Relaxed point defects in Mg4AgGaS6 (P3)

Each is one defect in a periodic cell, named by the atoms that it adds and removes. Nearby atoms may have rearranged, and its site needn't be the most stable one. Unless it was free, the lattice is the bulk crystal's, which may come from another functional.

One S vacancy (Ag4Ga4Mg16S23, charge +2), loosely relaxed in r2SCAN:
47
Lattice="-6.9428 0 6.4362 3.4714 -6.0126 6.4362 0 12.0252 6.4362" pbc="T T T"
S -0.03 -0.006 2.414
S 0.06 4.027 2.591
Mg -1.145 2.028 3.125
S 2.072 -4.129 5.619
S -1.041 -2.222 5.558
S -1.3 1.937 5.597
S -1.14 6.187 5.578
S -4.629 0.201 5.837
Ga -3.43 2.123 6.355
Ga -0.061 8.008 6.403
Ag -3.383 -2.089 6.544
Mg -0.601 -0.136 6.547
Ag -0.049 4.048 6.49
Mg -3.374 5.988 6.541
Mg -4.612 -0.033 8.515
S -0.005 -4.007 8.745
S -3.409 2.071 8.672
S -0.023 7.985 8.708
S 0.043 -0.007 8.821
S -3.444 6.046 8.943
S 0.016 4.029 9.001
S -3.509 10.048 9.008
S -3.442 -1.978 9.098
Mg -1.112 2.023 9.547
Mg -1.174 9.98 9.527
Mg -1.123 -1.996 9.643
Mg 2.364 0.019 9.561
Mg -4.57 4.027 9.655
Mg 2.29 4.039 9.713
Mg -1.133 6.009 9.697
Mg -4.564 8.043 9.752
S -1.361 1.701 11.986
S -0.996 -2.036 12.084
S -4.44 3.976 12.144
S 2.308 3.866 12.156
S -1.208 6.135 12.154
S -4.833 7.987 12.168
Mg 3.307 5.969 12.843
Ag -0.271 3.834 12.929
Ga -0.045 7.939 12.871
Mg -3.508 6.122 12.996
Ag -3.262 -2.557 13.068
Ga -2.974 2.65 13.095
S -3.391 2.084 15.213
S -3.458 6.035 15.43
Mg -4.675 8.054 16.037
Mg -1.142 6.028 16.163

One S vacancy (Ag4Ga4Mg16S23, charge -2), relaxed in r2SCAN:
47
Lattice="-6.9428 0 6.4362 3.4714 -6.0126 6.4362 0 12.0252 6.4362" pbc="T T T"
S -0.028 3.992 2.374
S 0.097 -0.015 2.612
Mg -1.128 2.024 3.223
S -1.08 6.189 5.574
S 2.133 -4.217 5.713
S -1.187 -2.238 5.706
S -4.611 0.215 5.671
S -1.224 1.787 5.692
Ga 0.026 8.017 6.335
Mg 0.121 -0.253 6.423
Ag 0.068 3.955 6.395
Mg -3.398 6.027 6.386
Ga -3.393 1.991 6.479
Mg -6.872 -0.012 6.593
Ag -3.615 -1.977 6.652
S 0.016 8.019 8.695
S 0.005 -4.024 8.75
S -3.477 1.939 8.804
S -3.432 6.044 8.836
S -0.025 -0.039 8.898
S 0.016 4.017 8.968
S -3.456 10.035 9.019
S -3.489 -1.954 9.173
Mg 2.352 0.02 9.503
Mg 2.353 3.942 9.55
Mg -4.654 4.024 9.542
Mg -4.713 8.024 9.507
Mg -1.134 6.009 9.634
Mg -1.15 -2.03 9.729
Mg -1.133 2.004 9.654
Mg -1.151 10.002 9.691
Mg -4.609 -0.061 10.318
S -4.477 4.077 11.966
S -4.776 7.994 12.025
S -1.13 1.955 12.074
S 2.564 3.952 12.054
S -1.159 6.159 12.097
S -0.929 -2.122 12.165
Ga -3.573 1.785 12.305
Ag -4.399 -1.347 12.781
Ga -0.01 7.973 12.844
Ag 0.09 4.017 12.901
Mg -3.5 6.063 12.852
S -3.496 1.989 14.984
S -3.47 6.041 15.311
Mg -1.153 6.012 16.095
Mg -4.631 8.031 16.15

One S vacancy (Ag4Ga4Mg16S23, charge +1, atomic moments summing to 0.6 μB), loosely relaxed in r2SCAN:
47
Lattice="-6.9428 0 6.4362 3.4714 -6.0126 6.4362 0 12.0252 6.4362" pbc="T T T"
S -0.022 0 2.406
S 0.032 4.025 2.536
Mg -1.153 2.036 3.112
S 2.073 -4.137 5.603
S -1.015 -2.172 5.583
S -1.294 1.947 5.577
S -1.158 6.164 5.61
S -4.634 0.198 5.826
Ga -3.421 2.122 6.347
Ga -0.055 7.981 6.393
Ag -3.384 -2.09 6.547
Mg -0.504 -0.081 6.537
Ag -0.012 4.038 6.519
Mg -3.427 6.045 6.521
Mg -4.597 -0.022 8.517
S -3.406 2.076 8.65
S -0.019 -4.016 8.739
S -0.027 7.976 8.711
S 0.045 -0.009 8.825
S -3.466 6.047 8.935
S -0.005 4.014 9.037
S -3.455 -1.987 9.106
S -3.47 10.025 9.069
Mg -1.126 -1.987 9.633
Mg 2.37 0.029 9.582
Mg -1.122 2.002 9.63
Mg -1.146 9.979 9.552
Mg -4.602 4.026 9.661
Mg 2.291 3.98 9.707
Mg -1.16 6 9.688
Mg -4.631 8.032 9.75
S -1.488 1.583 11.962
S -0.975 -2.043 12.066
S -4.54 3.935 12.091
S -1.207 6.175 12.138
S 2.324 3.857 12.164
S -4.817 7.968 12.19
Mg 3.315 5.966 12.833
Ag -0.207 3.818 12.93
Mg -3.546 6.012 12.945
Ga -0.047 7.958 12.859
Ag -3.248 -2.543 13.01
Ga -2.736 3.041 13.227
S -3.433 2.049 15.255
S -3.473 6.01 15.414
Mg -4.675 8.025 16.015
Mg -1.153 5.998 16.136

One S vacancy (Ag4Ga4Mg16S23, charge -1, atomic moments summing to 0.5 μB), loosely relaxed in r2SCAN:
47
Lattice="-6.9428 0 6.4362 3.4714 -6.0126 6.4362 0 12.0252 6.4362" pbc="T T T"
Mg 0.022 0.045 0.086
S -0.045 4.087 2.281
S 0.03 0.035 2.537
Mg -1.159 2.101 3.139
S -1.276 1.849 5.63
S 2.141 -4.09 5.701
S -1.107 -2.179 5.67
S -4.626 0.182 5.656
S -1.099 6.162 5.655
Mg 0.069 -0.138 6.367
Ga -3.446 1.985 6.413
Ag 0.094 3.943 6.425
Ga 0.031 7.993 6.397
Mg -3.419 5.99 6.452
S -0.021 -4.016 8.724
S 0.007 8.014 8.734
S 0.024 -0.014 8.838
S -3.486 1.933 8.759
S -3.455 6.003 8.899
S 0.018 3.999 8.989
S -3.462 10.019 9.013
S -3.468 -1.993 9.08
Mg -4.692 3.983 9.542
Mg 2.356 0.039 9.619
Mg -1.144 1.992 9.632
Mg -1.136 5.993 9.647
Mg -4.634 8.018 9.646
Mg -1.138 -2.005 9.68
Mg 2.325 3.978 9.669
Mg -1.157 10.02 9.651
Mg -4.639 -0.068 9.943
S -4.441 3.773 11.991
S -0.977 -2.114 12.134
S -1.193 1.894 12.072
S 2.546 3.93 12.134
S -1.17 6.155 12.103
S -4.762 7.862 12.117
Ag -4.161 -0.856 12.657
Ga -3.466 1.679 12.75
Ga -0.011 7.98 12.823
Ag 0.034 3.979 12.885
Mg -3.508 5.868 12.873
Ag -3.567 9.995 12.97
S -3.441 2.037 15.205
S -3.483 6.002 15.323
Mg -1.156 6.003 16.072
Mg -4.628 8.015 16.124

One Ga vacancy (Ag4Ga3Mg16S24, charge -3), relaxed in r2SCAN:
47
Lattice="-6.9428 0 6.4362 3.4714 -6.0126 6.4362 0 12.0252 6.4362" pbc="T T T"
Mg 0.001 -0.002 0.014
S 0.004 0 2.434
S -0.002 3.983 2.532
Mg -1.14 2.019 3.22
S 2.128 -4.133 5.636
S -1.015 -2.1 5.648
S -4.645 0.231 5.627
S -1.323 1.878 5.657
S -1.133 6.157 5.682
Ga -0.005 8.003 6.328
Ag -3.493 -1.961 6.442
Mg 0.116 -0.012 6.43
Ga -3.453 2.031 6.423
Ag 0.164 3.973 6.41
S 0.002 -4 8.716
S -3.464 2.009 8.711
S -0.01 8.014 8.71
S 0.01 -0.023 8.874
S -3.457 6.032 8.884
S -3.464 -2.002 8.992
S -0.009 4.016 8.998
S -3.463 10.027 9.026
Mg 2.375 0.048 9.616
Mg 2.324 3.914 9.61
Mg -1.166 5.99 9.649
Mg -4.72 8.014 9.61
Mg -1.156 10.012 9.622
Mg -1.154 -1.981 9.663
Mg -4.606 0.015 9.748
Mg -1.125 2.001 9.75
Mg -4.64 4.032 9.736
S -0.973 -2.087 12.103
S -4.658 0.197 12.062
S -1.316 1.849 12.072
S 2.474 3.938 12.118
S -4.434 3.955 12.06
S -1.174 6.201 12.119
S -4.768 7.977 12.125
Ag -3.57 -1.893 12.829
Ga -0.023 8.014 12.811
Mg -0.01 0.102 12.865
Ag -0.094 3.843 12.853
Mg -3.56 5.948 12.857
S -3.476 2 15.309
S -3.483 6.023 15.339
Mg -1.16 6.01 16.041
Mg -4.645 8.029 16.047

One Ga vacancy (Ag4Ga3Mg16S24, charge -2, atomic moments summing to 0.7 μB), relaxed in r2SCAN:
47
Lattice="-6.9428 0 6.4362 3.4714 -6.0126 6.4362 0 12.0252 6.4362" pbc="T T T"
Mg 0.01 -0.004 0.031
S 0.004 -0.009 2.452
S -0.003 3.987 2.545
Mg -1.142 2.011 3.22
S 2.141 -4.132 5.649
S -4.632 0.214 5.634
S -0.996 -2.097 5.66
S -1.301 1.893 5.669
S -1.19 6.166 5.68
Ag -3.487 -1.984 6.442
Mg 0.157 -0.016 6.42
Ga -3.448 2.019 6.404
Ag 0.124 4.049 6.394
Ga -0.018 7.996 6.365
S 0.004 -4.012 8.722
S -3.476 1.994 8.699
S -0.013 8.004 8.722
S 0.015 -0.027 8.87
S -3.472 6.034 8.891
S -3.467 -2.016 8.99
S 0 4.019 8.981
S -3.468 10.008 9.036
Mg -1.156 -1.999 9.644
Mg 2.378 0.059 9.594
Mg -1.146 1.997 9.63
Mg 2.333 3.904 9.629
Mg -1.167 5.993 9.646
Mg -4.734 8.017 9.647
Mg -1.159 10.006 9.636
Mg -4.61 -0.013 9.741
Mg -4.632 4.009 9.668
S -1.268 1.945 12.02
S -4.477 3.969 12.049
S -1.005 -2.104 12.095
S -4.597 0.259 12.06
S 2.467 3.926 12.131
S -1.166 6.2 12.115
S -4.788 7.936 12.144
Ag -3.617 -1.877 12.842
Ga -0.008 8.015 12.823
Mg -0.089 0.054 12.891
Ag -0.035 3.898 12.887
Mg -3.512 5.962 12.899
S -3.469 2.007 15.276
S -3.483 6.005 15.354
Mg -1.155 6.002 16.05
Mg -4.641 8.02 16.06

One interstitial S atom (Ag4Ga4Mg16S25, charge -2), loosely relaxed in r2SCAN:
49
Lattice="-6.9428 0 6.4362 3.4714 -6.0126 6.4362 0 12.0252 6.4362" pbc="T T T"
S 0.113 0.035 2.457
S -0.004 3.965 2.543
Mg -1.179 1.978 3.185
S 2.106 -4.125 5.621
S -4.648 0.131 5.641
S -1.397 1.922 5.619
S -1.265 6.169 5.64
S -1.087 -2.094 5.654
S 1.864 0.246 5.764
Ga 0 7.957 6.257
Ga -0.041 -3.942 6.406
Ga -3.509 1.945 6.429
Ag 0.038 3.961 6.436
Mg -6.916 0.03 6.484
Mg -0.3 0.016 6.6
S -0.01 8.012 8.616
S -0.043 -3.884 8.724
S -3.424 1.987 8.697
S -3.461 5.986 8.794
S -3.552 -2.103 8.858
S 0.035 0.017 8.952
S -0.031 3.961 9.034
Mg -4.591 8.14 9.055
S -3.348 10.219 9.194
Mg 2.312 3.946 9.53
Mg -4.615 3.959 9.528
Mg 2.345 -0.039 9.609
Mg -1.159 6.013 9.551
Mg -1.025 10.063 9.642
Mg -1.334 -1.832 9.81
Mg -4.431 -0.031 9.837
Mg -1.147 1.999 9.983
S -2.28 0.268 11.198
S -4.864 7.773 11.811
S -4.432 3.806 11.985
S 2.611 3.95 11.989
S -1.166 6.285 12.026
S -1.075 -2.24 12.215
Mg -0.259 0.125 12.745
Ga -3.33 1.833 12.667
Mg -3.503 5.946 12.745
Ag -3.643 9.804 12.747
S -1.013 2.549 12.759
Ag -3.745 -1.882 12.869
Ag 0.437 4.573 13.13
S -3.532 1.943 15.076
S -3.482 5.981 15.21
Mg -4.668 7.964 16.016
Mg -1.181 6.141 16.068

One interstitial S atom (Ag4Ga4Mg16S25, charge -1, atomic moments summing to 0.7 μB), loosely relaxed in r2SCAN:
49
Lattice="-6.9428 0 6.4362 3.4714 -6.0126 6.4362 0 12.0252 6.4362" pbc="T T T"
S 0.066 0.02 2.44
S -0.017 3.973 2.525
Mg -1.181 1.985 3.176
S 2.109 -4.122 5.613
S -1.12 -2.124 5.63
S -4.626 0.138 5.616
S -1.387 1.93 5.616
S -1.218 6.179 5.619
S 1.844 0.187 5.758
Ga 0.015 7.97 6.276
Ga -0.036 -3.954 6.388
Ga -3.503 1.955 6.401
Ag 0.018 3.976 6.423
Mg -6.894 0.046 6.464
Mg -0.341 -0.021 6.579
S -0.007 8.022 8.618
S -0.037 -3.93 8.707
S -3.454 1.973 8.691
S -3.454 5.972 8.837
S -3.518 -2.032 8.956
S -0.021 0.005 8.954
S -0.014 3.975 8.996
S -3.41 10.132 9.069
Mg -4.622 8.049 9.3
Mg -4.636 3.951 9.531
Mg 2.317 3.973 9.529
Mg 2.308 -0.044 9.59
Mg -1.136 6.014 9.557
Mg -1.083 10.043 9.613
Mg -1.25 -1.932 9.775
Mg -4.527 0.008 9.816
Mg -1.171 2.025 9.843
S -2.227 0.476 11.405
S -4.821 7.811 11.879
S -4.448 3.824 11.995
S 2.649 3.954 11.974
S -1.157 6.261 12.024
S -1.049 -2.196 12.198
S -0.947 2.516 12.616
Ga -3.504 1.857 12.737
Ag -3.688 -1.904 12.834
Mg -0.134 0.109 12.815
Mg -3.484 5.949 12.768
Ag -3.627 9.86 12.849
Ag 0.441 4.527 13.052
S -3.52 1.945 15.08
S -3.484 6.006 15.217
Mg -1.18 6.092 16.04
Mg -4.661 7.998 16.017

One interstitial Ag atom (Ag5Ga4Mg16S24, charge +1), loosely relaxed in r2SCAN:
49
Lattice="-6.9428 0 6.4362 3.4714 -6.0126 6.4362 0 12.0252 6.4362" pbc="T T T"
Mg 0.007 0.031 0.081
S -0.017 -0.03 2.493
S 0.025 3.96 2.591
Mg -1.163 1.989 3.235
S 2.165 -4.117 5.659
S -0.982 -2.102 5.679
S -1.323 1.873 5.694
S -1.141 6.184 5.654
S -4.623 0.142 5.762
Ag 0.028 3.967 6.283
Ga 0.042 -3.966 6.413
Ga -3.479 1.976 6.413
Ga 0.055 7.969 6.384
Mg 0.023 -0.027 6.456
Mg -3.448 5.9 6.452
S 0.009 -4.058 8.728
S -3.499 1.977 8.72
S 0.027 7.983 8.695
S 0.05 -0.087 8.873
S 0.074 3.909 8.948
S -3.426 5.932 8.875
S -3.463 -2.035 9.001
S -3.461 9.956 9.317
Mg -1.199 1.872 9.473
Mg 2.458 3.964 9.51
Mg -1.09 5.947 9.502
Mg -1.16 -2.059 9.627
Mg -4.617 -0.039 9.614
Mg 2.353 -0.049 9.627
Mg -4.628 7.885 9.645
Mg -4.619 3.957 9.661
Mg -1.084 9.962 9.67
Ag 0.326 3.368 11.486
S -1.379 1.668 11.966
S 2.671 3.911 12.01
S -1.176 6.298 11.972
S -1.001 -2.16 12.079
S -4.636 0.14 12.066
S -4.4 3.889 12.119
S -4.762 7.845 12.089
Ga -3.482 1.931 12.799
Ag -3.467 -2.023 12.913
Mg -3.446 5.998 12.909
Ag -3.461 9.931 12.9
Ag -0.439 4.775 13.631
S -3.415 1.927 15.113
S -3.41 6.025 15.328
Mg -4.619 8.011 16.075
Mg -1.147 6.036 16.23

One interstitial Mg atom (Ag4Ga4Mg17S24, charge +2), relaxed in r2SCAN:
49
Lattice="-6.9428 0 6.4362 3.4714 -6.0126 6.4362 0 12.0252 6.4362" pbc="T T T"
Mg -0.016 0.041 0.048
S -0.005 0.012 2.494
S -0.015 4.011 2.647
Mg -1.159 2.006 3.24
S 2.144 -4.053 5.61
S -1.204 6.208 5.638
S -0.968 -1.958 5.748
S -4.553 0.228 5.748
S -1.351 1.808 5.736
Ga -3.54 2.208 6.343
Ga 0.017 -3.965 6.433
Mg 0.36 0.063 6.352
Ag -0.025 4.008 6.432
Ga -0.066 8.025 6.407
Mg -3.455 6.122 6.527
Mg -2.347 -0.17 7.371
S -3.402 1.96 8.676
S -0.001 8.065 8.727
S 0.026 -4.003 8.758
S -3.404 -1.895 8.824
S -0.126 0.033 8.78
S -3.447 5.989 8.929
S 0.042 4.075 8.971
S -3.489 9.999 9.096
Mg 2.306 0.031 9.631
Mg -4.671 7.973 9.618
Mg -1.119 -2.057 9.675
Mg -4.662 0.028 9.656
Mg -1.093 2.144 9.716
Mg -4.633 4.021 9.678
Mg 2.336 4.048 9.652
Mg -1.118 6.051 9.659
Mg -1.178 10.024 9.662
S -4.362 0.176 12.046
S -1.048 -1.958 12.096
S -1.225 2.042 12.147
S -4.465 3.911 12.112
S 2.503 3.959 12.108
S -1.155 6.289 12.115
S -4.891 7.749 12.059
Ag -3.568 9.742 12.515
Ga -3.375 2.081 12.846
Ag -3.516 -2.092 13.009
Ag 0.057 4.156 12.976
Mg -3.445 5.982 12.951
S -3.502 2.018 15.148
S -3.432 6.075 15.381
Mg -4.634 8.08 16.003
Mg -1.122 6.013 16.1

One interstitial Mg atom (Ag4Ga4Mg17S24, charge +1, atomic moments summing to 0.7 μB), relaxed in r2SCAN:
49
Lattice="-6.9428 0 6.4362 3.4714 -6.0126 6.4362 0 12.0252 6.4362" pbc="T T T"
S 0.023 -0.023 2.466
S -0.016 3.995 2.714
Mg -1.126 1.953 3.279
S 2.149 -4.099 5.608
S -4.556 0.214 5.729
S -1.19 1.691 5.716
S -1.228 6.175 5.671
S -0.953 -1.988 5.757
Ga -3.546 2.435 6.243
Ga 0.024 -3.975 6.445
Mg 0.423 0.01 6.367
Ga -0.071 7.992 6.403
Mg -6.907 -0.004 6.461
Ag -0.058 3.933 6.451
Mg -2.404 -0.022 7.257
S -3.418 -1.88 8.738
S 0.014 8.05 8.726
S 0.035 -3.995 8.772
S -0.093 0.049 8.784
S -3.397 1.954 8.754
S -3.449 5.978 8.919
S 0.036 4.062 8.995
S -3.466 9.993 9.123
Mg -1.152 -2.003 9.623
Mg 2.334 4.039 9.645
Mg -4.668 7.961 9.611
Mg -4.628 0.037 9.67
Mg 2.286 0.018 9.657
Mg -1.123 2.123 9.739
Mg -4.606 3.973 9.677
Mg -1.12 6.044 9.657
Mg -1.146 10.017 9.683
S -1.299 -1.719 11.997
S -4.899 7.712 12.048
S -4.306 0.145 12.061
S -4.477 3.904 12.128
S 2.498 3.926 12.1
S -1.166 6.287 12.118
S -1.211 2.139 12.185
Ag -3.614 9.766 12.456
Ga -3.375 2.072 12.843
Mg -0.047 0.137 12.938
Ag 0.09 4.217 13.017
Mg -3.448 5.961 12.955
Ag -3.575 -2.158 13.104
S -3.503 2.004 15.16
S -3.425 6.072 15.383
Mg -4.604 8.109 15.996
Mg -1.113 6.012 16.139

One interstitial Ga atom (Ag4Ga5Mg16S24, charge +3), loosely relaxed in r2SCAN:
49
Lattice="-6.9428 0 6.4362 3.4714 -6.0126 6.4362 0 12.0252 6.4362" pbc="T T T"
S -0.066 -0.021 2.388
S 0.04 4.054 2.733
Mg -1.103 2.013 3.186
S 2.104 -3.976 5.636
S -1.341 1.977 5.631
S -1.124 6.231 5.645
S -1.071 -2.095 5.711
S -4.719 0.257 5.826
Mg -0.175 0.003 6.445
Ga -3.446 2.104 6.352
Ga -0.008 8.031 6.434
Ag 0.021 4.061 6.46
Mg -3.346 6.038 6.518
Mg -4.689 0.049 8.382
S -3.471 2.125 8.635
S 0.064 -4.085 8.714
S 0.019 8.081 8.738
S 0.069 0.083 8.84
S -3.443 6.057 8.907
S 0.015 4.081 9
S -3.502 10.026 9.133
S -3.313 -1.721 9.305
Mg -0.856 -2.017 9.449
Mg -1.134 2.087 9.435
Mg 2.372 0.105 9.624
Mg 2.311 4.075 9.611
Mg -1.118 6.069 9.643
Mg -4.581 4.07 9.706
Mg -4.624 7.996 9.723
Mg -1.166 10.007 9.668
Ga -2.925 -0.566 11.224
S -1.69 1.324 11.774
S -0.996 -1.995 11.993
S 2.452 3.885 12.05
S -4.422 3.97 12.149
S -1.149 6.204 12.106
S -4.757 0.193 12.232
S -4.793 7.905 12.179
Ag -3.561 10.036 12.307
Mg 3.216 6.033 12.83
Ga -0.045 8.025 12.835
Ga -3.609 2.058 12.934
Mg -3.426 6.043 13.007
Ag -3.449 -2.213 13.191
Ag 0.283 4.413 13.152
S -3.411 2.097 15.187
S -3.455 6.137 15.43
Mg -1.164 6.029 16.144
Mg -4.648 8.135 16.074

One interstitial Ga atom (Ag4Ga5Mg16S24, charge +1), loosely relaxed in r2SCAN:
49
Lattice="-6.9428 0 6.4362 3.4714 -6.0126 6.4362 0 12.0252 6.4362" pbc="T T T"
Mg 0.006 0.042 0.06
S 0.03 0.056 2.482
S 0.031 4.047 2.579
Mg -1.143 2.072 3.193
S -0.872 -2.068 5.598
S -4.677 0.34 5.587
S -1.275 2.035 5.647
S 2.166 -4.104 5.65
S -1.14 6.242 5.682
Ga 0.035 -4.001 6.399
Ga -3.405 2.1 6.424
Ga 0.009 8.042 6.412
Mg 0.028 0.122 6.517
Ag 0.047 4.096 6.515
Mg -3.424 6.068 6.53
Ga -2.597 -0.597 7.358
S 0.023 -3.951 8.718
S 0.018 8.023 8.728
S -3.459 2.01 8.765
S -3.427 6.026 8.948
S 0.023 0.011 8.975
S -3.458 10.039 9.03
S 0.014 4.016 9.055
S -3.446 -1.961 9.193
Mg -4.653 7.995 9.601
Mg -1.097 10.039 9.558
Mg 2.369 0.026 9.673
Mg -1.142 2.038 9.717
Mg -4.618 4.029 9.664
Mg 2.315 4.025 9.687
Mg -1.113 6.025 9.676
Mg -1.079 -2.016 9.798
Mg -4.656 0.069 9.798
Ag -3.505 10.014 11.715
S -4.448 3.932 12.112
S 2.51 3.957 12.146
S -1.146 6.23 12.136
S -4.799 7.894 12.081
S -0.985 -2.028 12.209
S -4.608 0.216 12.204
S -1.305 1.935 12.168
Ag 0.02 4.034 12.828
Ag -3.494 -2.036 12.915
Ga -3.457 2.048 12.886
Mg -3.465 6.015 12.906
S -3.477 2.047 15.196
S -3.475 6.023 15.33
Mg -1.153 6.085 15.974
Mg -4.644 8.002 16.072

One interstitial Ga atom (Ag4Ga5Mg16S24, charge +2, atomic moments summing to 0.7 μB), loosely relaxed in r2SCAN:
49
Lattice="-6.9428 0 6.4362 3.4714 -6.0126 6.4362 0 12.0252 6.4362" pbc="T T T"
Mg -0.003 0.067 0.061
S 0.029 0.054 2.492
S 0.015 4.054 2.615
Mg -1.128 2.068 3.226
S 2.153 -4.052 5.613
S -0.937 -1.99 5.705
S -4.554 0.253 5.725
S -1.284 1.978 5.685
S -1.176 6.235 5.676
Ga 0.038 -3.998 6.438
Ga -0.041 8.044 6.409
Mg 0.159 0.178 6.505
Ga -3.396 2.161 6.467
Ag 0.022 4.087 6.495
Mg -3.443 6.072 6.545
Ga -2.635 -0.778 7.198
S -0.007 8.054 8.732
S 0.038 -3.966 8.75
S -3.428 2.028 8.77
S -0.036 0.03 8.923
S 0.026 4.047 9.037
S -3.428 6.007 8.954
S -3.485 10.007 9.024
S -3.396 -1.91 9.055
Mg -4.698 7.937 9.596
Mg -1.13 10.059 9.561
Mg 2.329 0.037 9.665
Mg -1.124 2.083 9.734
Mg -4.625 4.032 9.687
Mg 2.318 4.038 9.682
Mg -1.116 6.036 9.679
Mg -1.038 -2.005 9.785
Mg -4.639 0.113 9.751
Ag -3.542 9.864 11.618
S -4.457 3.928 12.129
S 2.514 3.983 12.142
S -1.152 6.268 12.142
S -4.843 7.822 12.094
S -1.011 -2.032 12.19
S -4.523 0.199 12.156
S -1.278 1.964 12.18
Ag 0.029 4.075 12.8
Ga -3.43 2.063 12.88
Mg -3.456 5.989 12.947
Ag -3.498 -2.056 12.976
S -3.507 2.042 15.186
S -3.438 6.049 15.381
Mg -1.122 6.063 16.026
Mg -4.662 8.02 16.009

S in place of one Ag atom (Ag3Ga4Mg16S25, charge +3), loosely relaxed in r2SCAN:
48
Lattice="-6.9428 0 6.4362 3.4714 -6.0126 6.4362 0 12.0252 6.4362" pbc="T T T"
S 0.013 -0.024 2.474
Mg -1.28 1.851 3.178
S -1.05 -2.04 5.634
S -4.537 0.159 5.63
S -1.275 2.025 5.603
S -1.098 6.187 5.561
S 2.244 -3.874 5.95
Ga -3.397 1.958 6.407
Ga 0.043 7.993 6.368
Ga -0.272 -3.911 6.537
Ag -3.488 -2.018 6.542
Mg -6.754 -0.167 6.529
Mg -0.129 0.067 6.515
Ag 0.046 4.074 6.48
Mg -3.377 6.075 6.498
S 3.375 -2.129 8.575
S -3.444 1.949 8.709
S 0.007 8.004 8.701
S -0.086 -3.973 8.786
S -0.034 -0.014 8.92
S -3.457 6.043 8.917
S -3.472 10.02 8.911
S -0.008 4.004 9.001
S -3.47 -1.966 9.103
Mg 2.266 0.121 9.546
Mg -4.489 3.977 9.525
Mg 2.292 3.998 9.639
Mg -1.125 6.02 9.63
Mg -1.179 9.973 9.577
Mg -1.183 -1.975 9.734
Mg -4.631 0.023 9.681
Mg -1.156 2.02 9.663
Mg -4.617 8.05 9.66
S -4.489 3.905 11.99
S -4.774 0.304 12.138
S -1.337 1.873 12.103
S 2.506 3.91 12.093
S -1.044 6.211 12.109
S -4.734 7.933 12.122
S -0.877 -2.11 12.173
Ag 0.026 3.916 12.828
S -3.651 -2.221 12.924
Ga -3.454 2.06 12.854
Mg -3.441 5.976 12.88
S -3.447 2.037 15.148
S -3.487 6.004 15.337
Mg -4.618 8.044 15.879
Mg -1.174 5.967 16.046

S in place of one Ag atom (Ag3Ga4Mg16S25, charge +1), loosely relaxed in r2SCAN:
48
Lattice="-6.9428 0 6.4362 3.4714 -6.0126 6.4362 0 12.0252 6.4362" pbc="T T T"
S -0.115 3.963 2.275
S 0.052 -0.013 2.514
Mg -1.259 1.896 3.199
S -0.98 -2.122 5.647
S -1.243 1.908 5.63
S -1.08 6.211 5.569
S -4.543 0.181 5.661
S 2.143 -4.173 5.821
Ga -3.397 2.026 6.363
Ag 0.048 4.019 6.404
Mg -3.394 6.031 6.415
Ga 0.057 8.017 6.377
Ag -3.438 -2.006 6.55
Mg -6.786 -0.093 6.54
Mg -0.024 -0.039 6.504
S 2.679 -2.056 6.671
S -3.429 1.964 8.696
S 0.03 7.998 8.712
S -0.064 -4.01 8.754
S -3.454 6.066 8.85
S -0.033 -0.013 8.923
S 0.019 4.018 8.953
S -3.439 10.043 8.983
S -3.465 -2.017 9.106
Mg -4.547 3.999 9.411
Mg 2.278 0.109 9.56
Mg -1.144 2.042 9.626
Mg -1.14 6.006 9.617
Mg -4.607 8.068 9.627
Mg -1.145 9.979 9.624
Mg -4.568 0.006 9.681
Mg 2.306 4.009 9.656
Mg -1.164 -2.014 9.767
S -4.459 3.957 11.921
S -1.29 1.925 12.071
S 2.52 3.928 12.108
S -1.162 6.166 12.083
S -4.742 7.962 12.089
S -0.917 -2.087 12.179
S -4.66 0.319 12.15
Ga -3.417 2.125 12.799
Ag 0.032 3.987 12.878
Mg -3.492 6.016 12.883
Ga -0.109 7.984 12.89
S -3.442 2.062 15.118
S -3.478 6.008 15.337
Mg -1.161 5.982 16.088
Mg -4.621 8.011 16.091

S in place of one Ag atom (Ag3Ga4Mg16S25, charge +2, atomic moments summing to 0.7 μB), loosely relaxed in r2SCAN:
48
Lattice="-6.9428 0 6.4362 3.4714 -6.0126 6.4362 0 12.0252 6.4362" pbc="T T T"
S -0.109 3.846 2.227
S 0.025 -0.061 2.498
Mg -1.292 1.811 3.196
S -1.094 6.212 5.533
S -1.272 1.99 5.61
S -1.007 -2.059 5.662
S -4.557 0.204 5.658
S 2.172 -4.072 5.928
Ga -3.407 2.017 6.394
Ag 0.052 4.071 6.417
Ga 0.05 8.006 6.352
Mg -0.066 0.054 6.489
Mg -3.38 6.112 6.459
Ag -3.468 -1.979 6.57
S -3.446 1.976 8.702
S -0.007 7.99 8.692
S -0.102 -3.991 8.793
S -0.028 -0.002 8.901
S -3.466 6.059 8.884
S -0.003 4.012 8.952
S -3.463 10.036 8.991
S -3.479 -1.989 9.135
Mg 2.28 0.104 9.515
Mg -4.519 3.994 9.51
Mg -1.149 2.039 9.634
Mg 2.284 3.989 9.631
Mg -1.14 6 9.624
Mg -1.176 9.952 9.625
Mg -1.175 -1.971 9.732
Mg -4.61 0.032 9.687
Mg -4.622 8.065 9.654
S -4.46 3.965 11.974
S -4.725 0.339 12.116
S -1.317 1.929 12.069
S 2.5 3.911 12.084
S -1.078 6.206 12.097
S -4.726 7.969 12.121
S -0.865 -2.05 12.157
Ga -3.449 2.092 12.807
Ag 0.028 3.952 12.896
Mg -3.444 6.016 12.882
S -3.746 -2.37 12.995
Ga -0.206 8.076 12.956
Mg -6.773 11.858 12.98
S -3.444 2.045 15.119
S -3.489 5.998 15.337
Mg -4.638 8.02 15.913
Mg -1.184 5.969 16.088
